Relaxed surfaces of TeMg5Se4 (I4/mmm)

Miller indices refer to the conventional cell with roughly a = 3.9 Å, c = 27.9 Å. A slab's termination, or an adsorbate's site, needn't be the most stable one. Unless it was free, the lattice is the bulk crystal's, which may come from another functional.

A (001) slab (5 Mg, 4 Se and 1 Te atoms), relaxed in r2SCAN with the first 2 atoms held:
10
Lattice="3.9548 0 0 0 3.9548 0 0 0 25.3534" pbc="T T F"
Se 0 0 12.578
Mg 1.977 1.977 12.623
Se 0 0 7.103
Mg 1.977 1.977 7.338
Mg 0 0 9.821
Se 1.977 1.977 9.929
Mg 0 0 15.336
Se 1.977 1.977 15.279
Mg 1.977 1.977 17.893
Te 0 0 18.361

A (110) slab (20 Mg, 16 Se and 4 Te atoms), relaxed in r2SCAN with the first 20 atoms held:
40
Lattice="5.5929 0 0 -2.7965 13.8991 0 0 0 22.7094" pbc="T T F"
Mg 0 0 9.956
Te 2.796 0 9.956
Se 0 2.866 9.956
Mg 2.796 2.951 9.956
Mg 0 5.57 9.956
Se 2.796 5.615 9.956
Se 0 8.284 9.956
Mg 2.796 8.329 9.956
Mg 0 10.949 9.956
Se 2.796 11.033 9.956
Te 0 0 12.753
Mg 2.796 0 12.753
Se 2.796 2.866 12.753
Mg 0 2.951 12.753
Se 0 5.615 12.753
Mg 2.796 5.57 12.753
Mg 0 8.329 12.753
Se 2.796 8.284 12.753
Mg 2.796 10.949 12.753
Se 0 11.033 12.753
Te 0 0 6.755
Mg 2.796 0 7.141
Se 2.796 2.873 7.192
Se 0 5.614 7.155
Se 2.796 8.285 7.155
Se 0 11.026 7.192
Mg 0 2.948 7.349
Mg 2.796 5.569 7.343
Mg 0 8.33 7.343
Mg 2.796 10.951 7.349
Mg 2.796 2.948 15.36
Mg 0 5.569 15.366
Mg 2.796 8.33 15.366
Mg 0 10.951 15.36
Se 0 2.873 15.517
Se 2.796 11.026 15.517
Mg 0 0 15.569
Se 2.796 5.614 15.555
Se 0 8.285 15.555
Te 2.796 0 15.955

A (112) slab (40 Mg, 32 Se and 8 Te atoms), relaxed in r2SCAN with the first 28 atoms held:
80
Lattice="5.5929 0 0 0 28.3553 0 0 0 25.2861" pbc="T T F"
Mg 0 4.909 11
Se 2.796 4.953 11.009
Mg 0 19.087 11
Se 2.796 19.131 11.009
Se 0 7.57 11.536
Mg 2.796 7.614 11.544
Se 0 21.747 11.536
Mg 2.796 21.791 11.544
Mg 0 10.182 12.061
Se 2.796 10.265 12.078
Mg 0 24.36 12.061
Se 2.796 24.443 12.078
Te 0 13.074 12.643
Mg 2.796 13.074 12.643
Te 0 27.252 12.643
Mg 2.796 27.252 12.643
Se 2.796 1.706 13.208
Mg 0 1.789 13.225
Se 2.796 15.884 13.208
Mg 0 15.967 13.225
Mg 2.796 4.358 13.742
Mg 2.796 18.535 13.742
Se 0 4.401 13.751
Se 0 18.579 13.751
Se 2.796 7.018 14.277
Mg 0 7.062 14.286
Mg 0 21.24 14.286
Se 2.796 21.196 14.277
Te 0 0.363 6.564
Mg 2.796 0.638 7.13
Se 2.796 17.192 7.64
Se 2.796 3.054 7.791
Mg 0 2.926 7.977
Mg 0 17.329 8.026
Se 0 5.558 8.259
Se 0 19.826 8.269
Mg 2.796 19.666 8.44
Mg 2.796 5.588 8.485
Se 2.796 8.176 8.786
Se 2.796 22.315 8.772
Mg 0 8.113 8.988
Mg 0 22.333 8.989
Mg 0 27.582 9.2
Se 0 10.736 9.328
Se 0 24.938 9.312
Mg 2.796 10.708 9.518
Te 2.796 13.598 9.524
Mg 2.796 24.786 9.534
Te 2.796 27.744 9.67
Mg 0 13.338 9.894
Mg 2.796 16.492 10.203
Mg 2.796 2.344 10.449
Se 0 16.385 10.428
Se 0 2.233 10.51
Mg 2.796 9.627 14.837
Se 0 9.739 14.776
Se 0 23.942 14.858
Mg 2.796 23.834 15.083
Mg 0 26.988 15.392
Te 2.796 12.583 15.616
Mg 2.796 1.263 15.768
Mg 2.796 15.541 15.752
Te 2.796 26.728 15.762
Se 0 1.235 15.958
Se 0 15.388 15.974
Mg 0 12.745 16.086
Mg 0 3.859 16.298
Mg 0 17.994 16.297
Se 2.796 3.796 16.5
Se 2.796 18.011 16.514
Mg 2.796 6.383 16.801
Mg 2.796 20.661 16.847
Se 0 6.413 17.027
Se 0 20.5 17.018
Mg 0 9.045 17.31
Mg 0 22.998 17.26
Se 2.796 8.917 17.495
Se 2.796 23.135 17.646
Mg 2.796 11.333 18.156
Te 0 11.608 18.722

A (114) slab (20 Mg, 16 Se and 4 Te atoms), relaxed in r2SCAN with the first 20 atoms held:
40
Lattice="5.5929 0 0 2.7965 14.9822 0 0 0 26.2217" pbc="T T F"
Se 5.593 1.615 10.824
Mg 2.796 1.693 10.856
Mg 2.796 10.157 11.247
Se 5.593 10.236 11.279
Mg 5.593 4.124 11.834
Se 2.796 4.165 11.85
Te 2.796 12.894 12.349
Mg 5.593 12.894 12.349
Se 5.593 6.641 12.847
Mg 2.796 6.683 12.864
Se 2.796 0.571 13.418
Mg 5.593 0.649 13.45
Mg 5.593 9.113 13.841
Se 2.796 9.192 13.873
Mg 2.796 3.08 14.428
Se 5.593 3.121 14.445
Mg 2.796 11.85 14.943
Te 5.593 11.85 14.943
Se 2.796 5.597 15.441
Mg 5.593 5.639 15.458
Te 5.593 0.522 6.712
Mg 2.796 0.609 7.344
Se 2.796 2.925 8.343
Mg 5.593 2.841 8.422
Se 5.593 5.308 9.286
Mg 2.796 14.428 9.393
Mg 2.796 5.265 9.485
Te 5.593 13.845 9.519
Se 2.796 7.756 10.246
Mg 5.593 7.718 10.479
Mg 5.593 14.656 15.85
Se 2.796 14.495 16
Se 5.593 8.174 16.406
Mg 2.796 7.952 16.455
Mg 5.593 2.036 16.823
Se 2.796 2.05 17.027
Mg 2.796 4.64 17.876
Se 5.593 4.419 18.037
Mg 5.593 6.891 18.602
Se 2.796 7.075 18.957
